Relaxed structures from a DFT study of Fe on Ga's site at the Ga core of the 30° Shockley partial in GaAs (F-43m)

They can include metastable forms and reference structures, such as a clean host or a free molecule. Learned potentials proposed many of the starting structures, and made any amorphous part.

The defect in the dipole's cell (As288FeGa287, charge -1, net moment 4 μB), relaxed in r2SCAN:
576
Lattice="21.4436 -19.6645 0.9696 20.3312 19.6645 -0.8532 0 0 16.0337" pbc="T T T"
As 12.495 9.409 -0.357
Ga 28.723 10.222 -0.29
As 17.198 6.132 -0.181
As 24.154 6.117 -0.153
Ga 19.521 6.939 -0.15
Ga 26.462 6.934 -0.21
As 19.491 9.394 -0.163
As 26.425 9.388 -0.212
Ga 14.831 10.217 -0.231
Ga 21.808 10.206 -0.159
As 14.856 12.677 -0.204
Ga 24.115 13.478 -0.152
As 21.918 2.849 -0.069
Ga 17.264 3.681 -0.115
Ga 24.23 3.66 -0.097
As 21.806 12.662 -0.124
Ga 17.187 13.489 -0.132
As 24.138 15.933 -0.077
As 17.251 15.944 -0.048
Ga 19.581 16.778 -0.021
As 12.969 -0.455 0.143
Ga 15.216 0.414 0.055
Ga 22.031 0.395 0.052
Ga 12.987 -2.917 0.288
Ga 26.855 -2.822 0.253
As 29.294 -6.929 0.406
As 31.632 -3.577 0.407
Ga 10.729 -6.306 0.468
Ga 31.622 -6.051 0.5
As 10.757 -3.896 0.476
As 8.391 -7.007 0.593
Ga 6.1 -2.899 0.719
Ga 33.985 -2.81 0.862
As 6.141 -0.424 0.859
Ga 3.902 0.446 0.965
As 41.224 -0.423 1.097
Ga 38.932 0.41 1.156
As 4.219 2.888 1.203
As 34.144 -0.367 1.27
Ga 6.58 3.692 1.267
As 6.636 6.148 1.37
Ga 34.465 3.735 1.497
As 34.518 6.182 1.529
Ga 8.981 6.936 1.559
Ga 11.329 10.259 1.62
As 11.428 2.811 1.685
As 32.17 2.975 1.655
As 13.69 6.131 1.724
Ga 29.905 6.987 1.659
As 29.89 9.43 1.689
As 9.583 -0.62 1.764
Ga 13.745 3.676 1.8
Ga 27.697 3.663 1.807
As 27.619 6.128 1.785
Ga 16.02 6.946 1.808
As 16.002 9.402 1.787
As 22.963 9.387 1.841
Ga 18.328 10.213 1.839
Ga 25.272 10.201 1.801
As 25.263 12.654 1.833
As 30.003 -0.449 1.948
As 25.39 2.847 1.91
As 18.435 2.856 1.913
Ga 20.751 3.667 1.922
As 20.683 6.121 1.863
Ga 22.998 6.932 1.85
As 18.341 12.669 1.874
Ga 20.66 13.487 1.892
Ga 25.518 0.384 1.998
As 20.71 15.944 1.975
Ga 23.025 16.776 1.956
As 16.277 -0.415 2.116
As 23.21 -0.42 2.062
Ga 11.766 0.398 2.076
Ga 18.578 0.407 2.073
As 18.726 -16.79 2.204
Ga 21.036 -15.957 2.173
As 21.103 -13.502 2.249
As 21.041 -3.687 2.195
Ga 16.409 -2.868 2.219
Ga 23.355 -2.869 2.195
Ga 16.488 -12.675 2.308
Ga 23.422 -12.682 2.261
As 16.498 -10.223 2.333
As 23.447 -10.227 2.29
Ga 18.806 -9.407 2.29
Ga 25.772 -9.41 2.335
As 18.786 -6.955 2.275
As 25.766 -6.957 2.31
Ga 21.098 -6.138 2.259
As 14.116 -3.704 2.308
As 28.058 -3.679 2.289
Ga 14.154 -6.159 2.352
Ga 28.091 -6.126 2.383
Ga 9.556 -3.009 2.407
Ga 30.387 -2.809 2.361
Ga 32.125 0.629 2.369
As 30.449 -10.254 2.487
Ga 11.873 -9.444 2.463
As 11.86 -6.999 2.494
As 32.792 -6.933 2.54
Ga 7.234 -6.201 2.612
As 7.251 -3.755 2.668
Ga 7.495 0.417 2.746
Ga 35.134 -6.147 2.759
As 35.189 -3.691 2.842
Ga 37.542 -2.889 2.935
As 2.834 -0.423 2.974
Ga 0.549 0.421 3.033
As 37.782 -0.435 3.14
Ga 35.493 0.365 3.229
As 7.796 2.831 3.259
As 35.608 2.855 3.45
Ga 10.17 3.59 3.61
As 10.164 6.075 3.596
Ga 33.371 6.981 3.554
Ga 31.072 3.83 3.672
As 31.045 6.251 3.669
Ga 12.494 6.933 3.702
As 12.495 9.407 3.653
Ga 28.736 10.221 3.713
As 28.834 2.841 3.822
As 14.928 2.854 3.848
As 17.192 6.125 3.828
Ga 26.467 6.944 3.792
As 19.492 9.393 3.844
As 26.431 9.398 3.794
Ga 14.828 10.221 3.779
Ga 21.81 10.208 3.849
As 14.848 12.683 3.807
As 21.921 2.852 3.936
Ga 17.256 3.67 3.897
Ga 24.23 3.664 3.901
As 24.161 6.121 3.853
Ga 19.516 6.937 3.859
As 21.818 12.666 3.883
Ga 17.179 13.489 3.881
Ga 24.131 13.488 3.855
As 24.181 15.948 3.928
Ga 28.927 0.349 3.979
As 17.235 15.945 3.971
Ga 19.561 16.776 3.992
As 19.762 -0.418 4.071
As 26.625 -0.424 4.064
Ga 15.058 0.41 4.09
Ga 22.058 0.4 4.051
As 22.182 -16.781 4.17
Ga 17.569 -15.967 4.225
Ga 24.51 -15.95 4.183
As 17.576 -3.691 4.22
As 24.532 -3.691 4.224
Ga 19.879 -2.87 4.189
As 12.732 -0.435 4.2
As 17.635 -13.507 4.295
As 24.582 -13.495 4.268
Ga 19.943 -12.684 4.262
Ga 26.914 -12.681 4.333
As 19.962 -10.227 4.291
Ga 15.344 -9.416 4.349
Ga 22.279 -9.409 4.29
As 15.325 -6.966 4.34
As 22.264 -6.956 4.273
Ga 17.628 -6.143 4.28
Ga 24.586 -6.141 4.297
Ga 12.94 -2.884 4.3
Ga 26.855 -2.864 4.253
As 13.046 -10.245 4.434
As 26.95 -10.221 4.353
As 29.298 -6.933 4.414
As 31.669 -3.602 4.421
Ga 29.285 -9.402 4.464
Ga 10.67 -6.143 4.486
Ga 31.634 -6.074 4.514
As 10.636 -3.662 4.5
As 8.383 -6.994 4.601
Ga 6.169 -2.9 4.721
As 6.417 -0.436 4.817
Ga 34.041 -2.851 4.858
Ga 4.091 0.419 4.936
Ga 32.247 0.646 4.856
As 41.153 -0.423 5.124
Ga 38.863 0.414 5.194
As 4.248 2.876 5.201
As 34.377 -0.434 5.264
Ga 6.595 3.681 5.26
As 6.646 6.142 5.367
Ga 34.504 3.748 5.477
As 34.53 6.19 5.538
As 32.222 2.974 5.627
Ga 8.986 6.934 5.561
Ga 11.331 10.254 5.632
As 11.385 2.788 5.716
As 13.678 6.114 5.737
Ga 29.901 6.998 5.699
As 29.887 9.438 5.709
Ga 13.724 3.651 5.818
Ga 27.677 3.671 5.81
As 27.616 6.131 5.79
Ga 16.012 6.936 5.816
As 15.999 9.394 5.792
As 22.961 9.385 5.849
Ga 18.327 10.207 5.845
Ga 25.27 10.196 5.81
As 25.256 12.648 5.847
As 18.441 2.857 5.919
As 25.377 2.851 5.918
Ga 20.755 3.668 5.929
As 20.684 6.122 5.87
Ga 22.998 6.931 5.856
As 18.344 12.664 5.878
Ga 20.663 13.486 5.895
Ga 23.033 16.783 5.949
As 30.248 -0.356 5.964
Ga 18.594 0.407 6.048
As 20.718 15.943 5.972
As 16.301 -0.421 6.065
As 23.193 -0.423 6.083
Ga 25.489 0.396 6.053
As 18.712 -16.787 6.215
Ga 21.027 -15.955 6.184
As 21.04 -3.686 6.209
Ga 16.41 -2.873 6.212
Ga 23.354 -2.872 6.208
As 21.099 -13.499 6.259
Ga 16.498 -12.669 6.315
Ga 23.418 -12.674 6.271
As 16.501 -10.218 6.346
As 23.449 -10.219 6.298
Ga 18.808 -9.405 6.302
Ga 25.776 -9.401 6.345
As 18.786 -6.952 6.289
As 25.776 -6.945 6.318
Ga 14.159 -6.163 6.345
Ga 21.098 -6.138 6.272
As 14.118 -3.71 6.286
As 28.078 -3.657 6.296
Ga 30.409 -2.786 6.332
Ga 11.625 0.386 6.273
Ga 11.873 -9.448 6.438
As 11.863 -7.005 6.435
Ga 28.107 -6.115 6.39
As 30.451 -10.257 6.494
As 32.793 -6.939 6.557
Ga 7.227 -6.214 6.631
Ga 9.523 -3.008 6.625
As 7.225 -3.773 6.714
Ga 35.132 -6.148 6.779
As 35.18 -3.69 6.881
As 2.873 -0.414 6.911
Ga 7.351 0.438 6.947
Ga 37.528 -2.879 6.957
Ga 0.582 0.423 6.987
As 37.711 -0.419 7.195
As 9.516 -0.613 7.255
Ga 35.413 0.44 7.321
As 7.758 2.857 7.288
As 35.598 2.9 7.472
Ga 10.148 3.607 7.633
As 10.155 6.085 7.609
Ga 33.367 6.99 7.562
Ga 31.083 3.726 7.665
As 31.065 6.181 7.67
Ga 12.491 6.934 7.712
As 12.497 9.405 7.662
Ga 28.722 10.22 7.726
As 28.812 2.883 7.832
As 17.197 6.132 7.836
Ga 26.461 6.93 7.805
As 26.426 9.385 7.803
Ga 14.832 10.215 7.786
As 14.858 12.675 7.814
Ga 29.008 0.438 7.92
As 21.916 2.85 7.948
As 14.949 2.853 7.855
Ga 17.264 3.681 7.902
Ga 24.226 3.663 7.92
As 24.153 6.118 7.864
Ga 19.52 6.94 7.867
As 19.49 9.394 7.854
Ga 21.807 10.206 7.858
As 21.806 12.662 7.893
Ga 17.189 13.488 7.885
Ga 24.114 13.48 7.863
As 24.137 15.935 7.939
As 26.703 -0.407 8.045
As 17.255 15.943 7.969
Ga 19.583 16.778 7.996
As 19.726 -0.415 8.088
Ga 15.214 0.414 8.073
Ga 22.032 0.397 8.072
As 22.191 -16.781 8.169
Ga 17.574 -15.96 8.241
Ga 24.519 -15.952 8.181
As 17.561 -3.685 8.231
As 24.545 -3.681 8.232
Ga 19.868 -2.867 8.199
As 12.968 -0.456 8.161
As 17.636 -13.501 8.306
As 24.586 -13.497 8.268
Ga 19.945 -12.681 8.273
Ga 26.92 -12.69 8.335
As 19.967 -10.225 8.301
Ga 22.283 -9.405 8.301
As 22.272 -6.951 8.281
Ga 17.618 -6.139 8.291
Ga 24.594 -6.134 8.306
Ga 12.987 -2.918 8.305
Ga 26.869 -2.854 8.263
As 13.026 -10.222 8.443
As 26.951 -10.226 8.36
Ga 15.334 -9.413 8.359
As 15.311 -6.96 8.352
As 29.295 -6.933 8.425
As 31.646 -3.587 8.425
Ga 29.285 -9.405 8.471
Ga 10.728 -6.307 8.485
Ga 31.626 -6.065 8.52
As 10.756 -3.896 8.493
As 8.391 -7.009 8.61
Ga 6.1 -2.899 8.735
Ga 34.002 -2.808 8.878
As 6.14 -0.424 8.876
Ga 3.902 0.446 8.982
As 41.23 -0.423 9.111
Ga 38.94 0.412 9.169
As 4.218 2.888 9.22
As 34.172 -0.366 9.281
Ga 6.58 3.692 9.284
As 6.636 6.149 9.387
Ga 34.484 3.744 9.515
As 34.524 6.188 9.548
Ga 8.981 6.936 9.577
Ga 11.33 10.256 9.639
As 11.427 2.811 9.702
As 32.187 2.998 9.68
As 13.691 6.131 9.742
Ga 29.908 6.991 9.685
As 29.89 9.433 9.707
As 9.582 -0.62 9.781
Ga 13.745 3.675 9.818
As 27.621 6.133 9.802
Ga 16.02 6.946 9.825
As 16.003 9.402 9.804
Ga 25.271 10.204 9.815
As 25.262 12.656 9.848
As 18.435 2.856 9.93
As 25.385 2.853 9.93
Ga 20.751 3.668 9.941
Ga 27.686 3.673 9.867
As 20.682 6.122 9.879
Ga 22.997 6.932 9.87
As 22.962 9.387 9.857
Ga 18.329 10.213 9.856
As 18.341 12.669 9.892
Ga 20.66 13.488 9.909
As 30.048 -0.399 9.976
Ga 25.536 0.399 10.048
As 20.711 15.944 9.993
Ga 23.025 16.777 9.974
As 16.278 -0.415 10.133
As 23.227 -0.418 10.075
Ga 11.765 0.398 10.094
Ga 18.579 0.407 10.092
As 18.729 -16.788 10.22
Ga 21.039 -15.956 10.189
As 21.046 -3.683 10.211
Ga 16.41 -2.868 10.236
Ga 23.362 -2.868 10.217
As 21.105 -13.5 10.266
Ga 16.494 -12.67 10.326
Ga 23.424 -12.68 10.278
As 16.501 -10.219 10.35
As 23.449 -10.224 10.307
Ga 18.809 -9.404 10.307
As 18.789 -6.952 10.292
As 25.77 -6.951 10.328
Ga 21.102 -6.135 10.277
As 14.116 -3.704 10.324
As 28.057 -3.671 10.313
Ga 25.774 -9.406 10.352
Ga 14.154 -6.159 10.368
Ga 28.097 -6.124 10.402
Ga 9.556 -3.009 10.424
Ga 30.38 -2.809 10.35
Ga 32.184 0.658 10.382
As 30.449 -10.254 10.506
Ga 11.874 -9.443 10.481
As 11.86 -6.999 10.511
As 32.795 -6.935 10.559
Ga 7.233 -6.201 10.629
As 7.25 -3.755 10.685
Ga 35.137 -6.148 10.775
Ga 7.493 0.418 10.763
As 35.193 -3.693 10.861
Ga 37.547 -2.889 10.952
As 2.834 -0.422 10.991
Ga 0.548 0.422 11.051
As 37.8 -0.436 11.154
Ga 35.516 0.365 11.246
As 7.795 2.831 11.276
As 35.615 2.855 11.47
Ga 10.17 3.591 11.627
As 10.164 6.075 11.614
Ga 33.374 6.985 11.574
Ga 31.078 3.835 11.704
As 31.048 6.255 11.692
Ga 12.494 6.934 11.72
As 12.495 9.407 11.671
Ga 28.736 10.223 11.732
As 17.192 6.125 11.845
Ga 26.464 6.953 11.809
As 26.43 9.405 11.808
Ga 14.828 10.222 11.796
As 14.847 12.684 11.825
As 14.928 2.854 11.865
As 28.835 2.862 11.86
Ga 17.257 3.671 11.915
Ga 24.23 3.662 11.936
As 24.161 6.121 11.87
Ga 19.516 6.937 11.877
As 19.492 9.393 11.862
Ga 21.81 10.208 11.866
As 21.818 12.667 11.9
Ga 17.179 13.49 11.899
Ga 24.131 13.488 11.871
As 24.181 15.948 11.945
Ga 28.945 0.375 12.026
As 21.921 2.852 11.954
As 17.234 15.945 11.991
Ga 19.561 16.776 12.011
As 19.77 -0.417 12.086
As 26.645 -0.412 12.098
Ga 15.058 0.41 12.107
Ga 22.069 0.401 12.071
As 22.182 -16.78 12.188
Ga 17.573 -15.965 12.242
Ga 24.51 -15.949 12.2
As 17.578 -3.689 12.236
As 24.537 -3.685 12.246
Ga 19.881 -2.868 12.207
As 12.732 -0.434 12.216
As 17.638 -13.505 12.312
As 24.583 -13.494 12.286
Ga 19.946 -12.682 12.279
As 19.964 -10.225 12.308
Ga 22.281 -9.406 12.308
As 22.267 -6.952 12.291
Ga 17.63 -6.141 12.297
Ga 24.589 -6.136 12.318
Ga 12.94 -2.884 12.317
Ga 26.859 -2.853 12.287
Ga 26.915 -12.678 12.35
As 26.95 -10.218 12.371
Ga 15.346 -9.413 12.366
As 15.327 -6.964 12.357
As 29.299 -6.925 12.434
As 31.659 -3.582 12.429
As 13.048 -10.242 12.452
Ga 29.285 -9.397 12.482
Ga 10.67 -6.142 12.502
Ga 31.632 -6.059 12.524
As 10.637 -3.661 12.516
As 8.383 -6.992 12.618
Ga 6.169 -2.9 12.737
As 6.416 -0.436 12.834
Ga 34.038 -2.845 12.871
Ga 32.263 0.622 12.855
Ga 4.09 0.42 12.954
As 41.153 -0.423 13.144
Ga 38.862 0.414 13.216
As 4.248 2.877 13.218
As 34.398 -0.434 13.273
Ga 6.595 3.682 13.277
As 6.646 6.142 13.383
Ga 34.497 3.746 13.494
As 32.225 2.958 13.646
As 34.532 6.19 13.556
Ga 8.986 6.936 13.577
Ga 11.329 10.262 13.646
As 11.386 2.788 13.733
Ga 29.901 7.003 13.722
As 29.889 9.443 13.726
Ga 13.725 3.651 13.835
As 13.678 6.114 13.754
As 27.611 6.152 13.802
Ga 16.012 6.936 13.833
As 15.999 9.395 13.81
Ga 25.271 10.197 13.828
As 18.441 2.857 13.936
As 25.386 2.85 13.939
Ga 20.756 3.667 13.948
Ga 27.685 3.698 13.864
As 20.685 6.121 13.886
Ga 23 6.931 13.875
As 22.962 9.385 13.866
Ga 18.327 10.208 13.863
As 25.257 12.648 13.864
As 18.343 12.664 13.896
Ga 20.663 13.486 13.912
As 30.286 -0.298 13.985
As 20.718 15.943 13.99
Ga 23.033 16.782 13.966
As 16.303 -0.42 14.08
As 23.205 -0.418 14.101
Ga 18.596 0.407 14.062
Ga 25.511 0.391 14.112
As 18.712 -16.786 14.234
Ga 21.027 -15.954 14.202
As 21.042 -3.685 14.226
Ga 16.411 -2.873 14.229
Ga 23.356 -2.867 14.232
As 21.099 -13.498 14.277
Ga 16.498 -12.669 14.332
Ga 23.419 -12.672 14.288
As 23.451 -10.216 14.316
Ga 18.809 -9.404 14.318
As 18.787 -6.951 14.305
As 25.78 -6.939 14.337
Ga 21.099 -6.136 14.289
As 14.119 -3.708 14.302
As 28.082 -3.635 14.324
Ga 30.405 -2.727 14.337
Ga 11.626 0.386 14.29
As 16.502 -10.218 14.363
Ga 25.778 -9.396 14.363
Ga 14.16 -6.161 14.362
Ga 28.109 -6.094 14.409
As 30.451 -10.254 14.511
Ga 11.875 -9.445 14.455
As 11.864 -7.002 14.452
As 32.789 -6.93 14.57
Ga 7.228 -6.213 14.648
Ga 9.523 -3.007 14.641
As 7.225 -3.772 14.731
Ga 35.128 -6.144 14.796
As 35.172 -3.688 14.898
As 2.871 -0.414 14.929
Ga 37.521 -2.877 14.974
Ga 0.58 0.422 15.006
Ga 7.351 0.438 14.964
As 37.703 -0.417 15.216
As 9.516 -0.613 15.272
Ga 35.4 0.439 15.345
As 7.758 2.857 15.305
As 35.592 2.898 15.491
Ga 10.148 3.608 15.649
As 10.155 6.086 15.625
Ga 33.365 6.992 15.578
Ga 31.045 3.713 15.674
As 31.07 6.175 15.684
Ga 12.49 6.937 15.728
As 28.802 2.836 15.829
Fe 29.042 0.418 15.939
As 14.949 2.853 15.871
As 19.725 -0.416 16.103
As 26.749 -0.387 16.085
As 22.191 -16.782 16.187
Ga 24.518 -15.952 16.198
As 17.561 -3.685 16.247
Ga 19.867 -2.867 16.215
Ga 17.569 -15.963 16.26
As 17.634 -13.504 16.324
As 24.586 -13.497 16.285
Ga 19.943 -12.683 16.29
As 19.965 -10.227 16.318
Ga 22.28 -9.408 16.317
As 22.269 -6.955 16.298
Ga 17.618 -6.139 16.308
Ga 24.589 -6.136 16.323
As 24.542 -3.687 16.251
Ga 26.92 -12.689 16.351
As 26.951 -10.226 16.376
Ga 15.335 -9.412 16.375
As 15.311 -6.959 16.368
As 13.027 -10.221 16.46
Ga 29.284 -9.4 16.487
